Relaxed structures: I4/mmm CaO2(001) on I41/a CaWO4(001)

5 cells of CaO2(001) on 2 of CaWO4(001), with [2-10] along [110]; the film is strained by +0.9% and +0.9% in the plane and −0.6% along its normal. The learned potential PET-MAD placed the film on the substrate, for up to three pairs of terminations. DFT then relaxed up to 6 Å on each side of the interface, with the rest of the substrate held and the rest of the film rigid, and the same atoms of each slab alone.

The interface (44 Ca, 116 O and 14 W atoms), relaxed in r2SCAN+rVV10:
174
Lattice="5.2217 5.2217 0 -5.2217 5.2217 0 0 0 53.76" pbc="T T F"
O -0.893 1.166 7.343
O 0.888 4.069 7.343
O -0.893 6.388 7.343
O 0.888 9.291 7.343
W -0.005 0.004 8.328
W -0.005 5.226 8.328
Ca 2.607 2.612 8.352
Ca 2.607 7.833 8.352
O -1.293 4.314 9.227
O 3.929 4.314 9.227
O -3.935 6.133 9.23
O 1.287 6.133 9.23
O -1.254 1.751 10.141
O 1.252 3.473 10.144
O -1.254 6.973 10.141
O 1.252 8.695 10.144
W -0.001 2.611 11.09
Ca -2.612 5.222 11.082
Ca 2.609 5.222 11.082
W -0.001 7.832 11.09
O 0.816 1.363 12.069
O -0.818 3.86 12.07
O 0.816 6.584 12.069
O -0.818 9.082 12.07
O -3.429 3.871 12.955
O 1.793 3.87 12.955
O -1.793 6.573 12.955
O 3.429 6.573 12.955
Ca 0 0 13.933
W -2.611 2.611 13.933
W 2.611 2.611 13.933
Ca 0 5.222 13.933
O 1.351 1.793 14.911
O -1.351 3.429 14.911
O 1.351 7.014 14.911
O -1.351 8.651 14.911
O -3.871 4.404 15.769
O 1.351 4.404 15.769
O -1.351 6.04 15.769
O 3.87 6.04 15.769
Ca 0 2.611 16.747
W -2.611 5.222 16.747
W 2.611 5.222 16.747
Ca 0 7.833 16.747
O -1.793 3.962 17.725
O 3.429 3.962 17.725
O -3.429 6.481 17.725
O 1.793 6.481 17.725
O -0.818 1.26 18.584
O 0.818 3.962 18.584
O -0.818 6.481 18.584
O 0.818 9.184 18.584
W 0 0 19.562
Ca -2.611 2.611 19.562
Ca 2.611 2.611 19.562
W 0 5.222 19.562
O -1.26 4.404 20.54
O 3.962 4.403 20.54
O -3.962 6.04 20.54
O 1.26 6.04 20.54
O -1.229 1.769 21.395
O 1.228 3.448 21.399
O -1.245 7.012 21.413
O 1.244 8.66 21.406
W 0 2.605 22.383
Ca -2.612 5.225 22.376
Ca 2.613 5.215 22.383
W 0.002 7.837 22.391
O 0.897 1.396 23.355
O -0.908 3.81 23.36
O 0.872 6.611 23.365
O -0.864 9.055 23.375
O 1.707 3.888 24.196
O -3.487 3.992 24.217
O -1.738 6.458 24.236
O 3.515 6.527 24.19
W -2.48 2.727 25.024
W 2.476 2.486 25.061
Ca 5.062 5.126 25.297
Ca 0.149 5.299 25.258
O 1.247 1.678 26.041
O -1.256 3.505 26.031
O 1.576 7.195 26.115
O -1.587 8.476 26.155
O 1.158 4.61 27.314
O 4.101 5.855 27.473
Ca -0.018 2.681 28.109
O -2.125 3.747 28.44
Ca 3.082 3.765 28.45
Ca 2.054 6.847 28.414
O -0.04 7.991 28.439
O -3.15 6.762 28.483
O 0.953 4.776 28.793
O 4.196 5.853 28.98
Ca -4.113 4.724 29.338
Ca -1.052 5.962 29.336
O 0.468 7.734 29.827
O -2.023 3.996 29.898
O -2.857 7.28 29.858
O 0.092 2.771 31.616
O 3.259 3.857 31.614
O -4.199 4.945 31.63
O -0.886 5.842 31.634
O 2.175 6.862 31.618
Ca -1.984 3.739 32.246
Ca -3.061 6.976 32.262
Ca 0.09 7.961 32.334
Ca 1.148 4.817 32.517
Ca 4.242 5.901 32.536
O 0.093 2.74 33.114
O 3.226 3.784 33.114
O -4.084 4.828 33.114
O -0.951 5.873 33.114
O 2.182 6.917 33.114
O -1.996 3.784 34.91
O 1.137 4.828 34.91
O 4.27 5.872 34.91
O -3.04 6.917 34.91
O 0.093 7.961 34.91
Ca 0.093 2.74 35.661
Ca 3.227 3.784 35.661
Ca -4.084 4.828 35.661
Ca -0.951 5.873 35.661
Ca 2.182 6.917 35.661
O -1.996 3.784 36.412
O 1.137 4.828 36.412
O 4.27 5.873 36.412
O -3.04 6.917 36.412
O 0.093 7.961 36.412
O 0.093 2.739 38.207
O 3.226 3.784 38.207
O -4.084 4.828 38.207
O -0.951 5.872 38.207
O 2.182 6.917 38.207
Ca -1.995 3.784 38.958
Ca 1.138 4.828 38.958
Ca 4.271 5.873 38.958
Ca -3.039 6.917 38.958
Ca 0.093 7.961 38.958
O 0.093 2.74 39.709
O 3.226 3.784 39.709
O -4.084 4.828 39.709
O -0.951 5.873 39.709
O 2.182 6.917 39.709
O -1.996 3.784 41.504
O 1.137 4.828 41.504
O 4.27 5.872 41.504
O -3.04 6.917 41.504
O 0.093 7.961 41.504
Ca 0.094 2.726 42.239
Ca 3.228 3.77 42.239
Ca -4.083 4.815 42.239
Ca -0.95 5.859 42.239
Ca 2.183 6.903 42.239
O -1.992 3.763 42.999
O 1.141 4.807 42.999
O 4.274 5.852 42.999
O -3.037 6.896 42.999
O 0.096 7.94 42.999
O 0.091 2.735 44.825
O 3.224 3.779 44.825
O -4.087 4.824 44.825
O -0.954 5.868 44.825
O 2.179 6.912 44.825
Ca -2 3.776 45.509
Ca 1.133 4.82 45.509
Ca 4.266 5.865 45.509
Ca -3.045 6.909 45.509
Ca 0.088 7.953 45.509
O 0.084 2.731 46.333
O 3.217 3.776 46.333
O -4.093 4.82 46.333
O -0.96 5.865 46.333
O 2.173 6.909 46.333

The strained slab of I4/mmm CaO2(001) alone (30 Ca and 60 O atoms), relaxed in r2SCAN+rVV10:
90
Lattice="5.2217 5.2217 0 -5.2217 5.2217 0 0 0 32" pbc="T T F"
O -2.002 3.876 7.011
O 1.131 4.919 7.011
O 4.263 5.964 7.011
O -3.047 7.008 7.011
O 0.086 8.052 7.011
Ca 0.093 2.809 7.823
Ca 3.226 3.853 7.823
Ca -4.084 4.898 7.823
Ca -0.951 5.942 7.823
Ca 2.182 6.987 7.823
O -1.995 3.848 8.514
O 1.138 4.894 8.514
O 4.272 5.937 8.514
O -3.039 6.982 8.514
O 0.094 8.026 8.515
O 0.037 2.936 10.32
O 3.17 3.98 10.32
O -4.141 5.024 10.32
O -1.008 6.068 10.32
O 2.126 7.113 10.32
Ca -2.01 3.888 11.043
Ca 1.123 4.932 11.042
Ca 4.256 5.976 11.042
Ca -3.054 7.02 11.044
Ca 0.078 8.066 11.04
O 0.12 2.754 11.796
O 3.253 3.798 11.796
O -4.057 4.843 11.796
O -0.924 5.887 11.796
O 2.209 6.931 11.796
O -1.969 3.798 13.592
O 1.164 4.842 13.592
O 4.297 5.887 13.592
O -3.013 6.931 13.592
O 0.12 7.975 13.592
Ca 0.12 2.754 14.343
Ca 3.253 3.798 14.343
Ca -4.057 4.843 14.343
Ca -0.924 5.887 14.343
Ca 2.209 6.931 14.343
O -1.969 3.798 15.094
O 1.164 4.843 15.094
O 4.297 5.887 15.094
O -3.013 6.931 15.094
O 0.12 7.976 15.094
O 0.12 2.754 16.889
O 3.253 3.798 16.889
O -4.057 4.842 16.889
O -0.924 5.887 16.889
O 2.209 6.931 16.889
Ca -1.968 3.798 17.64
Ca 1.165 4.843 17.64
Ca 4.298 5.887 17.64
Ca -3.013 6.931 17.64
Ca 0.12 7.976 17.64
O 0.12 2.754 18.391
O 3.253 3.798 18.391
O -4.057 4.843 18.391
O -0.924 5.887 18.391
O 2.209 6.931 18.391
O -1.969 3.798 20.186
O 1.164 4.842 20.186
O 4.297 5.887 20.186
O -3.013 6.931 20.186
O 0.12 7.975 20.186
Ca 0.121 2.74 20.921
Ca 3.254 3.784 20.921
Ca -4.056 4.829 20.921
Ca -0.923 5.873 20.921
Ca 2.21 6.918 20.921
O -1.965 3.777 21.68
O 1.168 4.822 21.68
O 4.301 5.866 21.68
O -3.01 6.91 21.68
O 0.123 7.955 21.68
O 0.118 2.749 23.507
O 3.251 3.794 23.507
O -4.06 4.838 23.507
O -0.927 5.882 23.507
O 2.206 6.927 23.507
Ca -1.973 3.79 24.191
Ca 1.16 4.835 24.191
Ca 4.293 5.879 24.191
Ca -3.018 6.923 24.191
Ca 0.115 7.968 24.191
O 0.111 2.746 25.014
O 3.244 3.79 25.014
O -4.066 4.834 25.014
O -0.933 5.879 25.014
O 2.2 6.923 25.014
